Relaxed surfaces of AgAuSc2O4 (R-3m)

Miller indices refer to the conventional cell with roughly a = 3.2 Å, c = 36.7 Å. A slab's termination, or an adsorbate's site, needn't be the most stable one. Unless it was free, the lattice is the bulk crystal's, which may come from another functional.

A (10-14) slab (4 Ag, 4 Au, 16 O and 8 Sc atoms), relaxed in r2SCAN:
32
Lattice="3.2319 0 0 0 12.7932 0 0 0 24.142" pbc="T T F"
O 0 8.344 7.521
O 0 1.975 7.623
Au 0 6.407 8.105
Ag 0 -0.001 8.187
Sc 1.616 3.034 8.177
Sc 1.616 9.345 8.179
O 0 4.434 8.613
O 0 10.763 8.612
O 1.616 2.843 10.195
O 1.616 9.188 10.196
Sc 0 4.151 10.701
Sc 0 10.496 10.696
Ag 1.616 0.851 10.782
Au 1.616 7.236 10.786
O 1.616 5.291 11.379
O 1.616 11.654 11.358
O 0 3.589 12.784
O 0 9.952 12.763
Ag 0 1.598 13.36
Sc 1.616 4.746 13.446
Au 0 8.006 13.356
Sc 1.616 11.092 13.441
O 0 6.055 13.946
O 0 12.399 13.947
O 1.616 4.48 15.53
O 1.616 10.808 15.529
Ag 1.616 2.45 15.955
Sc 0 5.898 15.963
Au 1.616 8.836 16.037
Sc 0 12.208 15.965
O 1.616 0.474 16.519
O 1.616 6.898 16.621

A (10-14) slab (6 Ag, 6 Au, 24 O and 12 Sc atoms), relaxed in r2SCAN with the first 16 atoms held:
48
Lattice="3.2319 0 0 0 12.7932 0 0 0 29.4963" pbc="T T F"
O 0 3.618 12.804
O 0 9.979 12.815
Ag 0 1.633 13.41
Sc 1.616 4.858 13.402
Au 0 8.029 13.41
Sc 1.616 11.201 13.418
O 0 6.08 14.004
O 0 12.441 14.015
O 1.616 4.434 15.481
O 1.616 10.796 15.492
Ag 1.616 2.449 16.087
Sc 0 5.674 16.079
Au 1.616 8.846 16.087
Sc 0 12.018 16.095
O 1.616 0.465 16.692
O 1.616 6.896 16.681
O 0 8.346 7.541
O 0 1.972 7.621
Au 0 6.404 8.112
Sc 1.616 3.036 8.169
Sc 1.616 9.351 8.193
Ag 0 12.79 8.196
O 0 4.43 8.617
O 0 10.762 8.637
O 1.616 2.831 10.189
O 1.616 9.185 10.213
Sc 0 4.114 10.709
Sc 0 10.466 10.727
Ag 1.616 0.848 10.779
Au 1.616 7.237 10.789
O 1.616 5.286 11.342
O 1.616 11.656 11.349
O 0 5.22 18.147
O 0 11.589 18.154
Ag 0 3.235 18.717
Au 0 9.638 18.707
Sc 1.616 6.41 18.769
Sc 1.616 12.762 18.787
O 0 1.251 19.307
O 0 7.691 19.284
O 1.616 6.113 20.859
O 1.616 12.446 20.879
Sc 0 1.046 21.327
Ag 1.616 4.086 21.3
Sc 0 7.524 21.304
Au 1.616 10.472 21.385
O 1.616 2.11 21.875
O 1.616 8.529 21.955
